Relaxed point defects in ZrSi2O6 (C2/c)

Each is one defect in a periodic cell, named by the atoms that it adds and removes. Nearby atoms may have rearranged, and its site needn't be the most stable one. Unless it was free, the lattice is the bulk crystal's, which may come from another functional.

One interstitial F atom (FO48Si16Zr8, charge -1), loosely relaxed in r2SCAN:
73
Lattice="-9.9006 0 0.0098 -1.7624 9.2017 5.076 1.7624 9.2017 -5.076" pbc="T T T"
O -4.683 9.165 -4.932
O -7.165 8.615 -4.388
Si -1.681 8.549 -3.917
Si -5.622 8.458 -3.813
Zr 1.323 10.296 -3.846
O -5.126 6.933 -3.64
O -0.137 11.587 -3.616
O -0.182 8.846 -3.339
F 0.664 6.615 -2.976
O -2.656 9.258 -2.826
O -5.547 9.195 -2.379
O -0.679 4.463 -2.259
O -0.621 13.786 -2.283
O -8.036 9.756 -1.875
O -3.114 5.198 -1.805
O -3.099 14.38 -1.767
Zr 0.503 7.947 -1.518
O -3.007 11.447 -1.452
Si -2.496 9.916 -1.355
Zr -4.499 3.509 -1.254
Si -6.507 9.89 -1.268
Si -7.45 14.531 -1.284
Si -1.568 5.328 -1.209
Si -7.369 5.399 -1.235
O -7.639 6.971 -1.152
Zr -4.513 12.698 -1.246
Si -1.559 14.519 -1.177
O -5.984 2.217 -1.102
O -6.007 11.419 -1.094
O -1.055 16.046 -1.072
O -1.107 6.853 -1.036
O -0.955 9.756 -0.811
O -5.841 5.128 -0.652
O -5.908 14.383 -0.705
O -3.437 9.156 -0.266
O -8.366 4.645 -0.183
O -8.394 13.819 -0.173
O -6.43 9.18 0.177
O -1.5 13.77 0.247
O -1.51 4.647 0.254
O -8.939 8.558 0.639
O -3.981 13.19 0.74
O -3.974 3.981 0.756
O -8.82 2.366 1.049
O -3.874 6.935 1.081
O -8.873 11.587 1.101
O -3.916 16.206 1.055
Si -8.323 3.883 1.24
Si -7.413 8.42 1.229
Si -3.37 8.46 1.186
Zr -0.4 10.208 1.154
Si -2.434 3.888 1.339
Zr -5.365 5.667 1.322
Si -2.438 13.012 1.34
Si -8.338 13.098 1.275
Zr -5.363 14.885 1.281
O -1.923 11.487 1.421
O -6.855 6.929 1.523
O -6.786 4.001 1.844
O -1.834 8.587 1.778
O -6.778 13.201 1.827
O -4.308 9.232 2.264
O -9.271 4.588 2.357
O -9.21 13.869 2.4
O -7.356 9.195 2.659
O -9.82 9.773 3.21
O -9.72 6.847 3.612
O -4.737 11.475 3.583
Si -4.263 9.943 3.711
Zr -1.324 8.123 3.772
Si -8.275 9.906 3.781
O -2.732 9.787 4.314
O -5.265 9.211 4.76

One interstitial F atom (FO48Si16Zr8, charge +1), loosely relaxed in r2SCAN:
73
Lattice="-9.9006 0 0.0098 -1.7624 9.2017 5.076 1.7624 9.2017 -5.076" pbc="T T T"
O -4.687 9.18 -4.878
O -7.184 8.613 -4.37
O -2.241 7.112 -3.92
Si -1.646 8.603 -3.86
Si -5.645 8.452 -3.79
Zr -8.558 10.29 -3.817
O -5.194 6.915 -3.637
O -0.142 11.566 -3.646
O -0.108 8.654 -3.259
O -2.559 9.49 -2.805
O -0.693 4.761 -2.401
O -5.548 9.163 -2.344
O -0.586 13.774 -2.318
O -3.147 5.261 -1.764
O -8.023 9.799 -1.822
O -3.066 14.322 -1.793
O -7.914 6.84 -1.447
Zr -4.491 3.509 -1.271
Si -7.42 5.314 -1.299
Zr -9.406 8.1 -1.29
Si -7.464 14.556 -1.32
Si -1.585 5.407 -1.223
Si -2.435 9.796 -1.248
Si -6.478 9.903 -1.244
Zr -4.606 12.871 -1.193
Si -1.515 14.521 -1.218
O -5.977 2.231 -1.084
O -5.899 11.411 -1.086
O -1.044 16.058 -1.108
O -1.082 6.929 -1.045
O -2.818 11.445 -0.953
O -5.883 5.174 -0.706
O -0.899 9.704 -0.73
O -5.907 14.415 -0.714
O -3.436 9.006 -0.283
O -8.366 4.576 -0.207
O -8.38 13.815 -0.216
O -1.489 4.646 0.199
O -6.425 9.192 0.202
O -1.428 13.833 0.245
O -2.329 11.444 0.463
O -3.965 3.985 0.73
O -8.916 8.646 0.727
O -3.975 13.302 0.743
O -8.844 11.571 1.025
O -8.799 2.332 1.092
Si -8.312 3.857 1.233
O -3.841 6.894 1.163
Si -3.378 8.428 1.238
Zr -10.292 10.28 1.245
Si -8.311 13.089 1.224
Si -2.411 3.886 1.295
Zr -5.369 5.653 1.275
Si -7.366 8.462 1.307
Si -2.398 13.077 1.308
Zr -5.391 14.935 1.34
O -6.867 6.933 1.448
O -1.845 8.688 1.798
O -6.768 13.201 1.805
O -6.771 3.996 1.852
O -9.246 4.6 2.333
O -4.318 9.235 2.283
F -1.435 11.92 2.276
O -9.241 13.811 2.331
O -7.291 9.176 2.749
O -9.781 9.777 3.22
O -4.704 11.503 3.549
O -9.708 6.874 3.588
Si -4.243 9.97 3.726
Zr -11.214 8.139 3.796
Si -8.248 9.91 3.833
O -2.71 9.805 4.324
O -5.207 9.271 4.83

One interstitial F atom (FO48Si16Zr8, atomic moments summing to 0.9 μB), loosely relaxed in r2SCAN:
73
Lattice="-9.9006 0 0.0098 -1.7624 9.2017 5.076 1.7624 9.2017 -5.076" pbc="T T T"
O -4.673 9.151 -4.926
O -7.162 8.633 -4.399
Si -1.712 8.558 -3.906
Zr 1.312 10.28 -3.852
Si -5.629 8.468 -3.807
O -5.152 6.939 -3.611
O -0.135 11.588 -3.628
O -0.206 8.806 -3.308
F -8.798 6.827 -2.889
O -2.673 9.277 -2.813
O -5.56 9.216 -2.378
O -0.632 4.542 -2.292
O -0.623 13.8 -2.299
O -8.048 9.749 -1.863
O -3.107 5.198 -1.809
O -3.107 14.393 -1.785
Zr 0.41 8.101 -1.414
O -3.006 11.469 -1.426
Zr -4.471 3.487 -1.27
Si -6.512 9.923 -1.272
Si -2.525 9.933 -1.344
Si -7.462 14.524 -1.28
Si -7.396 5.23 -1.234
Si -1.565 5.33 -1.225
O -7.717 6.857 -1.175
Zr -4.518 12.717 -1.233
Si -1.562 14.538 -1.2
O -5.957 2.192 -1.123
O -1.07 6.856 -1.092
O -6.025 11.449 -1.088
O -1.07 16.065 -1.081
O -0.974 9.757 -0.791
O -5.867 5.088 -0.673
O -5.917 14.394 -0.701
O -3.449 9.165 -0.254
O -8.403 4.563 -0.17
O -8.406 13.811 -0.17
O -1.5 4.659 0.239
O -6.443 9.187 0.163
O -1.502 13.816 0.24
O -8.935 8.578 0.627
O -3.967 3.991 0.737
O -3.984 13.213 0.746
O -8.815 2.323 1.093
O -3.886 6.932 1.072
O -8.834 11.536 1.069
O -3.931 16.214 1.061
Si -7.403 8.43 1.228
Si -3.381 8.458 1.194
Zr -0.428 10.245 1.203
Si -8.332 3.842 1.279
Si -2.425 3.894 1.326
Zr -5.357 5.645 1.302
Si -8.324 13.053 1.252
Si -2.438 13.054 1.325
Zr -5.386 14.899 1.283
O -6.895 6.901 1.369
O -1.919 11.53 1.43
O -6.79 4 1.85
O -1.84 8.596 1.777
O -6.781 13.197 1.826
O -4.324 9.214 2.276
O -9.286 4.569 2.368
O -9.253 13.759 2.391
O -7.342 9.13 2.68
O -9.804 9.77 3.21
O -9.726 6.839 3.61
O -4.702 11.476 3.569
Si -4.261 9.936 3.716
Zr -1.323 8.114 3.774
Si -8.257 9.882 3.787
O -2.731 9.778 4.316
O -5.269 9.234 4.779

One interstitial Li atom (LiO48Si16Zr8, charge -1), loosely relaxed in r2SCAN:
73
Lattice="-9.9006 0 0.0098 -1.7624 9.2017 5.076 1.7624 9.2017 -5.076" pbc="T T T"
O -4.639 9.123 -4.772
O -7.202 8.475 -4.276
Si -1.611 8.507 -3.878
Zr -8.544 10.211 -3.842
Si -5.653 8.406 -3.727
O -0.123 11.536 -3.655
O -5.179 6.868 -3.573
O -0.068 8.574 -3.279
O -2.532 9.302 -2.809
O -0.6 4.618 -2.345
O -5.586 9.119 -2.279
O -0.603 13.773 -2.327
O -3.075 5.216 -1.825
O -8.047 9.796 -1.804
O -3.069 14.427 -1.81
O -2.953 11.523 -1.486
O -8.001 6.878 -1.441
Zr -4.442 3.54 -1.266
Si -7.465 5.366 -1.292
Si -2.472 9.986 -1.341
Zr -4.5 12.715 -1.258
Si -7.439 14.567 -1.32
Si -1.534 5.347 -1.236
Zr 0.395 8.217 -1.203
Si -6.513 9.892 -1.194
Si -1.518 14.529 -1.211
O -1.047 6.867 -1.088
O -5.953 11.4 -1.054
O -5.8 2.204 -0.884
O -0.905 15.969 -0.894
O -0.956 9.797 -0.766
O -5.929 5.177 -0.722
O -5.903 14.371 -0.721
O -3.517 9.273 -0.316
O -8.39 4.577 -0.208
O -8.401 13.919 -0.156
O -1.481 4.613 0.203
O -1.496 13.737 0.222
O -6.49 9.179 0.256
O -3.951 4.019 0.727
O -3.992 13.219 0.728
O -8.96 8.576 0.813
Li -9.791 15.608 0.819
O -4.07 6.993 0.897
O -8.819 2.311 1.074
Si -3.468 8.473 1.091
O -8.861 11.573 1.142
O -3.943 16.204 1.062
Si -8.339 3.836 1.236
Si -8.342 13.05 1.241
Si -2.409 3.854 1.306
Zr -5.421 5.654 1.282
Si -2.457 13.012 1.326
Zr -5.385 14.875 1.265
Si -7.418 8.451 1.381
O -6.93 6.916 1.51
Zr -0.549 10.144 1.453
O -2.064 11.486 1.54
O -1.94 8.415 1.583
O -6.8 3.977 1.828
O -6.796 13.207 1.839
O -4.331 9.212 2.265
O -9.269 13.971 2.265
O -9.278 4.547 2.356
O -7.306 9.173 2.822
O -9.606 6.891 3.539
O -9.7 10.003 3.474
Zr -11.071 8.302 3.594
O -4.701 11.478 3.565
Si -4.217 9.943 3.701
Si -8.174 9.934 3.975
O -2.678 9.81 4.282
O -5.15 9.214 4.82

One interstitial Li atom (LiO48Si16Zr8, atomic moments summing to 0.8 μB), loosely relaxed in r2SCAN:
73
Lattice="-9.9006 0 0.0098 -1.7624 9.2017 5.076 1.7624 9.2017 -5.076" pbc="T T T"
O -4.664 9.166 -4.8
O -7.202 8.474 -4.308
Si -1.606 8.483 -3.865
Zr -8.552 10.231 -3.827
Si -5.648 8.423 -3.745
O -5.15 6.896 -3.592
O -0.132 11.536 -3.643
O -0.057 8.558 -3.273
O -2.527 9.257 -2.781
O -0.6 4.639 -2.334
O -5.592 9.146 -2.303
O -0.603 13.773 -2.32
O -3.086 5.208 -1.821
O -8.056 9.792 -1.805
O -3.069 14.421 -1.8
O -8.014 6.852 -1.47
O -2.968 11.496 -1.471
Zr -4.455 3.531 -1.267
Si -7.454 5.349 -1.291
Si -2.482 9.963 -1.327
Zr -4.5 12.712 -1.262
Si -7.432 14.552 -1.33
Si -1.55 5.353 -1.224
Zr 0.405 8.189 -1.212
Si -6.515 9.908 -1.21
Si -1.523 14.535 -1.219
O -1.065 6.878 -1.065
O -5.979 11.423 -1.067
O -5.893 2.241 -0.972
O -0.901 15.987 -0.917
O -5.915 5.194 -0.725
O -0.955 9.81 -0.736
O -5.9 14.379 -0.726
O -3.499 9.231 -0.289
O -8.378 4.555 -0.218
O -8.402 13.91 -0.173
O -1.487 4.613 0.21
O -6.473 9.193 0.239
O -1.478 13.813 0.253
O -3.961 4.009 0.729
O -3.978 13.215 0.725
O -8.946 8.601 0.79
O -3.97 6.959 0.997
Li -9.985 15.503 0.97
O -8.809 2.299 1.073
Si -3.447 8.474 1.137
O -8.878 11.587 1.098
O -3.904 16.171 1.065
Si -8.323 3.827 1.232
Si -8.325 13.066 1.225
Si -2.417 3.856 1.308
Zr -5.406 5.661 1.28
Si -2.45 13.053 1.33
Zr -5.381 14.877 1.263
Si -7.398 8.463 1.359
Zr -0.496 10.215 1.387
O -6.908 6.929 1.481
O -1.991 11.533 1.518
O -1.906 8.522 1.657
O -6.784 3.983 1.822
O -6.79 13.198 1.823
O -9.269 4.542 2.343
O -4.332 9.21 2.288
O -9.263 13.952 2.262
O -7.3 9.182 2.802
O -9.73 9.918 3.388
O -9.637 6.875 3.522
Zr -11.1 8.238 3.646
O -4.72 11.466 3.59
Si -4.229 9.935 3.727
Si -8.194 9.938 3.931
O -2.684 9.795 4.301
O -5.16 9.203 4.842

One interstitial Li atom (LiO96Si32Zr16, charge +1), loosely relaxed in r2SCAN:
145
Lattice="11.663 0 -5.0858 8.1382 -9.2017 5.0661 -8.1382 -9.2017 -5.0661" pbc="T T T"
O 4.461 -9.886 -9.422
Zr 3.084 -8.132 -8.885
O 1.708 -9.883 -8.35
O -0.776 -9.211 -7.819
O 6.076 -9.224 -7.415
O 8.563 -13.222 -6.902
O 3.599 -8.624 -6.893
O 8.564 -3.988 -6.879
O 3.622 -11.581 -6.669
O 8.668 -6.932 -6.54
Zr 7.165 -14.889 -6.351
Si 4.21 -13.067 -6.395
Si -0.747 -8.469 -6.386
Si 9.158 -8.463 -6.394
Zr 7.143 -5.688 -6.356
Zr 2.163 -10.245 -6.298
Si 5.145 -8.482 -6.313
O 5.654 -6.962 -6.164
O 0.683 -11.538 -6.136
O 5.745 -13.192 -5.828
O 0.795 -8.601 -5.79
O 5.745 -4.019 -5.805
O 3.272 -13.816 -5.312
O -1.689 -9.2 -5.287
O 8.21 -9.195 -5.299
O 3.262 -4.61 -5.294
O 10.163 -13.824 -4.876
O -4.719 -9.212 -4.866
O 5.206 -9.211 -4.876
O 10.165 -4.516 -4.81
O 7.676 -14.405 -4.364
O 12.633 -9.787 -4.367
O 7.673 -5.202 -4.364
O 2.727 -9.802 -4.341
O 12.729 -16.083 -4.02
O 7.773 -11.456 -4.018
O -2.131 -11.448 -3.999
O 2.824 -6.861 -4.001
O 12.715 -6.84 -4.014
O 7.783 -2.277 -4.011
Si 13.229 -14.553 -3.867
Si 3.331 -14.533 -3.859
Si 8.273 -9.931 -3.863
Si 3.325 -5.337 -3.855
Si 13.251 -5.336 -3.878
Si 8.285 -0.755 -3.856
Si 9.218 -14.552 -3.775
Zr 6.279 -12.727 -3.818
Si -5.64 -9.959 -3.763
Si -1.629 -9.924 -3.844
Si 4.274 -9.938 -3.765
Zr 1.317 -8.114 -3.788
Zr 11.223 -8.135 -3.821
Si -0.683 -5.326 -3.762
Si 9.195 -5.339 -3.765
Zr 6.258 -3.526 -3.819
Li 11.233 -2.942 -3.838
O 9.717 -16.082 -3.62
O -5.139 -11.481 -3.61
O 4.764 -11.468 -3.638
O -0.183 -6.849 -3.599
O 9.729 -6.843 -3.63
O 4.776 -2.248 -3.623
O 4.87 -14.396 -3.274
O -0.088 -9.79 -3.256
O 9.813 -9.787 -3.274
O 4.866 -5.194 -3.267
O 2.39 -13.796 -2.764
O 12.285 -13.823 -2.767
O -2.572 -9.186 -2.75
O 7.326 -9.204 -2.763
O 2.382 -4.605 -2.753
O 12.281 -4.512 -2.833
O -0.616 -13.811 -2.329
O 9.278 -13.825 -2.335
O 4.338 -9.211 -2.328
O 14.235 -9.198 -2.341
O -0.624 -4.601 -2.313
O 9.288 -4.57 -2.345
O 6.797 -13.21 -1.829
O 1.852 -8.613 -1.814
O 11.747 -8.608 -1.831
O 6.795 -4.011 -1.829
O 6.891 -16.15 -1.479
O 1.939 -11.557 -1.464
O 11.843 -11.56 -1.486
O 16.793 -6.961 -1.478
O 6.893 -6.95 -1.477
O 1.963 -2.335 -1.49
Zr 5.393 -14.875 -1.277
Si 2.445 -13.079 -1.316
Si 12.342 -13.084 -1.332
Zr 0.438 -10.291 -1.265
Zr 10.345 -10.289 -1.291
Si 7.389 -8.476 -1.325
Si 17.301 -8.482 -1.327
Zr 5.392 -5.685 -1.278
Si 2.457 -3.86 -1.326
Si 3.393 -17.671 -1.234
Si -1.558 -13.085 -1.224
Si 8.339 -13.078 -1.241
Si 3.394 -8.477 -1.229
Si 13.288 -8.464 -1.247
Si -1.564 -3.863 -1.226
Si 8.327 -3.862 -1.233
O 3.896 -16.151 -1.074
O -1.061 -11.56 -1.069
O 8.843 -11.555 -1.092
O 3.89 -6.951 -1.078
O 13.779 -6.933 -1.102
O -0.973 -2.379 -0.939
O 3.987 -13.211 -0.726
O -0.964 -8.61 -0.724
O 8.932 -8.611 -0.74
O 3.988 -4.011 -0.728
O 1.507 -13.829 -0.222
O 6.445 -9.21 -0.226
O 16.37 -9.222 -0.224
O 1.494 -4.563 -0.211
O 8.396 -13.796 0.205
O 3.457 -9.203 0.21
O 13.354 -9.187 0.195
O 8.401 -4.603 0.196
O 5.916 -14.393 0.719
O 10.87 -9.791 0.702
O 5.919 -5.193 0.711
O 6.018 -11.467 1.084
O 10.97 -6.855 1.051
Si 6.508 -9.938 1.211
Zr 9.467 -8.115 1.234
Zr 4.503 -12.727 1.262
Si 2.51 -9.932 1.308
Si 12.411 -9.925 1.289
Si 7.46 -5.335 1.298
Zr 4.526 -3.527 1.263
O 7.961 -6.859 1.446
O 3.01 -11.457 1.463
O 3.108 -14.405 1.809
O 8.056 -9.802 1.786
O 3.11 -5.202 1.808
O 5.577 -9.212 2.322
O 12.47 -9.202 2.732
O 9.988 -8.6 3.237
Zr 8.622 -10.243 3.742
O 7.184 -8.624 4.339

One interstitial P atom (O48PSi16Zr8, charge -3), loosely relaxed in r2SCAN:
73
Lattice="-9.9006 0 0.0098 -1.7624 9.2017 5.076 1.7624 9.2017 -5.076" pbc="T T T"
O -6.77 9.61 -4.784
Si -1.785 8.559 -3.877
Si -5.806 8.475 -3.815
Zr -8.54 10.125 -3.799
O -0.243 11.448 -3.765
P -7.898 7.507 -3.742
O -4.974 7.027 -3.388
O -7.303 11.679 -3.423
O -0.333 8.809 -3.223
O -2.774 9.251 -2.791
O -5.608 9.361 -2.411
O -0.584 4.519 -2.302
O -0.616 13.628 -2.322
O -3.081 5.131 -1.788
O -3.072 14.335 -1.824
O -8.114 9.855 -1.669
Zr -9.316 8.014 -1.492
O -3.026 11.435 -1.408
Zr -4.533 3.429 -1.277
Si -2.546 9.891 -1.325
Si -1.507 14.517 -1.285
Si -7.489 5.101 -1.19
Si -1.533 5.305 -1.23
O -1.035 6.822 -1.162
Si -6.532 9.964 -1.232
Zr -4.505 12.716 -1.181
Si -7.409 14.678 -1.249
O -5.943 2.08 -1.01
O -8.005 6.584 -1.003
O -5.987 11.457 -0.896
O -1.002 9.716 -0.798
O -5.927 5.013 -0.659
O -5.883 14.434 -0.653
O -8.376 4.189 -0.184
O -3.473 9.147 -0.219
O -8.355 13.86 -0.193
O -6.399 9.094 0.139
O -6.323 18.06 0.11
O -1.486 4.607 0.231
O -1.465 13.862 0.203
O -8.893 8.539 0.633
O -3.971 3.953 0.695
O -3.924 13.211 0.753
O -3.874 6.884 1.012
O -8.829 11.549 0.967
O -3.892 16.191 1.051
Si -7.37 8.396 1.238
Si -3.367 8.409 1.22
Zr -10.28 10.169 1.15
Si -8.336 13.054 1.214
Si -2.423 3.769 1.274
Zr -5.357 5.608 1.285
Si -2.371 13.059 1.295
Zr -5.393 14.942 1.347
Si -8.386 3.864 1.399
O -1.836 11.549 1.385
O -6.817 6.894 1.492
O -1.846 8.617 1.781
O -6.806 13.182 1.833
O -6.811 3.988 1.917
O -9.199 4.935 2.309
O -4.36 9.115 2.298
O -9.28 13.685 2.389
O -7.263 9.152 2.661
O -9.696 9.71 3.053
O -4.788 11.422 3.468
O -2.803 6.827 3.709
O -9.643 6.989 3.736
Si -4.31 9.902 3.713
Si -8.234 9.751 3.839
Zr -11.209 8.251 3.931
O -2.79 9.823 4.282
O -5.312 9.237 4.802

One interstitial P atom (O48PSi16Zr8, charge -1), loosely relaxed in r2SCAN:
73
Lattice="-9.9006 0 0.0098 -1.7624 9.2017 5.076 1.7624 9.2017 -5.076" pbc="T T T"
O -4.499 9.39 -4.847
O -6.823 8.714 -4.335
P -8.062 7.475 -3.921
Si -1.766 8.559 -3.824
Zr 1.301 10.086 -3.827
O -7.039 11.377 -3.838
O -0.132 11.49 -3.761
Si -5.293 8.648 -3.662
O -4.892 7.104 -3.533
O -0.381 8.872 -3.072
O -2.832 9.15 -2.729
O -0.586 4.621 -2.331
O -0.63 13.597 -2.319
O -5.483 9.34 -2.233
O -3.113 14.298 -1.856
O -3.078 5.188 -1.847
O -8.045 9.786 -1.745
O -3.037 11.411 -1.444
Zr -4.464 3.527 -1.317
Zr -9.4 8.089 -1.325
Si -2.57 9.874 -1.278
Si -7.444 14.506 -1.327
Si -1.555 14.493 -1.333
O -5.992 2.293 -1.215
Si -7.494 5.161 -1.23
Si -1.545 5.355 -1.238
Si -6.525 9.976 -1.155
Zr -4.507 12.696 -1.244
O -8.056 6.647 -1.088
O -1.08 6.882 -1.122
O -6.056 11.5 -0.928
O -5.927 5.099 -0.699
O -1.029 9.745 -0.706
O -5.9 14.394 -0.724
O -8.38 4.258 -0.225
O -3.51 9.185 -0.161
O -8.383 13.776 -0.217
O -1.503 4.643 0.208
O -6.445 9.154 0.234
O -1.485 13.948 0.196
O -3.963 3.958 0.681
O -8.936 8.589 0.717
O -3.929 13.238 0.716
O -3.927 6.9 1
O -3.859 16.195 1.022
O -8.819 11.518 1.068
Zr -0.442 10.227 1.249
Si -8.331 13.048 1.226
Zr -5.331 14.885 1.237
Si -8.335 3.696 1.284
Si -2.414 3.793 1.259
Zr -5.403 5.625 1.26
Si -7.405 8.413 1.314
Si -3.403 8.409 1.255
Si -2.377 13.129 1.285
O -1.849 11.617 1.404
O -6.884 6.899 1.512
O -6.789 3.919 1.843
O -1.861 8.609 1.793
O -6.786 13.261 1.79
O -9.258 4.538 2.326
O -9.283 13.758 2.345
O -4.363 9.122 2.355
O -7.33 9.15 2.75
O -9.793 9.779 3.273
O -4.75 11.447 3.521
O -9.675 6.824 3.563
O -2.883 6.808 3.576
Zr -11.223 8.066 3.832
Si -4.254 9.928 3.751
Si -8.247 9.966 3.802
O -2.698 9.819 4.274
O -5.229 9.28 4.882

One interstitial P atom (O48PSi16Zr8, charge +1), loosely relaxed in r2SCAN:
73
Lattice="-9.9006 0 0.0098 -1.7624 9.2017 5.076 1.7624 9.2017 -5.076" pbc="T T T"
O -4.656 9.201 -4.847
O -7.142 8.689 -4.296
Si -1.662 8.516 -3.869
Zr 1.321 10.338 -3.804
Si -5.597 8.511 -3.726
O -5.136 6.966 -3.578
O -0.173 11.592 -3.534
O -0.119 8.697 -3.296
O -2.603 9.199 -2.744
O -0.645 4.45 -2.265
O -5.53 9.237 -2.289
O -0.643 13.851 -2.278
O -3.095 5.18 -1.829
O -8.053 9.788 -1.826
O -3.156 14.347 -1.794
O -7.742 6.979 -1.353
Zr 0.448 8.086 -1.362
O -3.03 11.423 -1.426
Zr -4.474 3.476 -1.252
Si -7.381 5.43 -1.257
Si -2.508 9.897 -1.29
Zr -4.544 12.677 -1.289
Si -7.446 14.49 -1.335
Si -1.642 14.636 -1.29
Si -1.567 5.295 -1.214
Si -6.525 9.929 -1.21
O -1.302 16.19 -1.171
O -5.984 2.218 -1.101
O -1.011 6.799 -1.113
O -6.071 11.471 -1.053
O -5.863 5.152 -0.754
O -0.953 9.734 -0.735
O -5.918 14.383 -0.716
O -8.367 4.619 -0.276
O -8.362 13.633 -0.288
O -3.42 9.138 -0.186
O -6.456 9.222 0.236
O -1.515 4.63 0.253
O -1.475 14.056 0.339
O -3.987 3.993 0.747
O -8.942 8.584 0.683
O -3.966 13.225 0.688
O -8.835 2.375 1.005
O -3.886 16.174 1.047
O -3.887 6.912 1.125
Si -8.323 3.882 1.179
Si -8.286 13.025 1.191
P -0.433 15.336 1.246
Zr -5.392 5.657 1.265
Si -7.406 8.439 1.289
Si -3.377 8.44 1.268
Zr -10.343 10.165 1.289
O -8.906 11.565 1.251
O -1.88 11.564 1.3
Si -2.49 13.03 1.339
Zr -5.391 14.918 1.268
Si -2.45 3.895 1.352
O -6.897 6.91 1.423
O -6.788 3.989 1.785
O -6.811 13.219 1.845
O -1.843 8.58 1.877
O -9.295 14.069 2.18
O -9.257 4.629 2.271
O -4.33 9.219 2.322
O -7.364 9.129 2.747
O -9.83 9.731 3.297
O -9.768 6.792 3.644
O -4.704 11.474 3.599
Si -8.274 9.894 3.849
Si -4.255 9.93 3.766
Zr -11.231 8.068 3.926
O -2.728 9.785 4.381
O -5.254 9.25 4.849

One interstitial P atom (O48PSi16Zr8, charge +3), loosely relaxed in r2SCAN:
73
Lattice="-9.9006 0 0.0098 -1.7624 9.2017 5.076 1.7624 9.2017 -5.076" pbc="T T T"
O -4.705 9.212 -4.869
O -7.189 8.647 -4.394
Si -5.642 8.376 -3.856
Si -1.66 8.438 -3.883
Zr 1.165 10.101 -3.939
O -0.155 11.518 -3.701
O -0.102 8.588 -3.259
O -7.145 11.548 -3.32
O -2.593 9.204 -2.784
O -0.639 4.671 -2.294
O -5.488 8.904 -2.327
O -0.632 13.681 -2.304
O -3.162 5.201 -1.793
O -8.124 9.93 -1.802
O -3.078 14.416 -1.835
P -7.491 11.359 -1.58
O -3.02 11.486 -1.503
Si -2.486 9.99 -1.402
Zr -4.551 3.499 -1.285
Si -7.584 5.138 -1.263
O -8.147 6.653 -1.337
Zr -4.363 12.906 -1.257
Si -7.461 14.649 -1.264
Si -1.625 5.361 -1.203
Zr 0.391 8.037 -1.212
Si -1.509 14.529 -1.244
O -1.006 16.057 -1.219
O -6.02 2.217 -1.119
O -5.832 11.112 -1.056
O -1.183 6.912 -1.035
Si -5.409 9.497 -0.873
O -6.028 5.107 -0.693
O -1.054 9.762 -0.7
O -5.934 14.285 -0.714
O -3.753 9.32 -0.329
O -8.464 4.247 -0.196
O -8.461 13.988 -0.168
O -1.533 4.631 0.232
O -1.511 13.893 0.231
O -6.305 8.9 0.27
O -4.019 3.984 0.724
O -8.897 8.628 0.696
O -3.965 13.217 0.741
O -3.965 6.99 0.915
O -8.813 11.585 0.907
O -3.918 16.127 1.069
Zr -5.412 5.654 1.212
Si -3.445 8.466 1.219
Si -8.38 13.124 1.202
Si -2.471 3.846 1.289
Zr -10.314 10.356 1.254
Si -2.411 13.138 1.35
Zr -5.411 14.842 1.301
O -6.965 16.041 1.293
Si -8.377 3.919 1.363
Si -7.408 8.334 1.35
O -7.006 6.786 1.53
O -1.903 11.611 1.469
O -1.901 8.655 1.68
O -6.842 13.215 1.806
O -6.828 3.991 1.886
O -9.315 4.8 2.323
O -4.391 9.225 2.266
O -9.379 13.681 2.347
O -7.32 9.13 2.745
O -9.813 9.811 3.209
O -9.609 6.997 3.626
O -4.785 11.467 3.58
Zr -1.296 8.146 3.688
Si -4.318 9.944 3.712
Si -8.264 9.895 3.819
O -2.744 9.783 4.245
O -5.196 9.186 4.844

One interstitial P atom (O48PSi16Zr8, charge +5), loosely relaxed in r2SCAN:
73
Lattice="-9.9006 0 0.0098 -1.7624 9.2017 5.076 1.7624 9.2017 -5.076" pbc="T T T"
O -4.267 9.037 -4.851
O -6.944 8.711 -4.39
Si -2.636 8.74 -4.339
Zr 1.321 10.388 -3.82
Si -5.515 8.479 -3.668
O 0.204 8.032 -3.576
O -4.901 7.013 -3.525
O -0.144 11.655 -3.479
O -2.603 9.048 -2.8
O -5.463 9.35 -2.34
O -0.661 14.048 -2.248
O -0.703 4.17 -2.006
O -8.056 9.73 -1.905
O -3.079 5.203 -1.802
O -3.252 14.425 -1.832
O -7.884 6.811 -1.573
Si -7.481 5.267 -1.36
O -3.196 11.189 -1.371
O -0.955 6.739 -1.315
Zr -9.387 8.027 -1.28
Si -2.58 9.704 -1.301
Si -6.53 9.986 -1.265
Si -7.556 14.417 -1.255
Zr -4.425 3.534 -1.176
Zr -4.506 12.635 -1.226
Si -1.548 5.254 -1.145
O -6.128 11.533 -1.076
O -5.884 2.206 -0.953
O -5.917 5.135 -0.786
O -0.999 9.665 -0.798
O -1.522 16.255 -0.802
O -5.994 14.336 -0.673
O -3.403 8.756 -0.241
O -8.468 13.653 -0.161
O -8.393 4.699 -0.148
O -6.424 9.211 0.138
O -1.528 4.799 0.385
O -3.754 16.315 0.632
O -8.922 8.59 0.683
O -3.915 13.267 0.748
P -2.151 16.131 0.671
O -3.98 4.062 0.809
O -8.848 2.354 0.988
O -1.826 14.7 1.002
Zr -0.405 10.298 1.111
O -8.658 11.352 1.147
O -1.612 11.874 1.084
Si -8.417 3.885 1.238
Zr -5.666 5.517 1.205
Si -7.362 8.503 1.234
Si -3.337 8.439 1.327
Si -8.35 12.928 1.265
Zr -5.5 14.65 1.305
Si -2.429 3.966 1.424
O -6.9 6.967 1.387
Si -2.442 13.17 1.491
O -3.796 6.851 1.692
O -6.858 3.963 1.842
O -1.799 8.669 1.876
O -6.803 13.179 1.865
O -4.283 9.343 2.267
O -9.364 4.549 2.358
O -9.337 13.615 2.355
O -7.208 9.165 2.704
Si -3.581 5.913 3.065
O -9.666 9.756 3.294
O -4.605 11.623 3.569
O -9.885 6.744 3.718
Si -4.183 10.09 3.694
Zr -11.008 8.305 3.827
Si -8.105 9.938 3.769
O -2.697 9.796 4.364
O -5.247 9.475 4.78
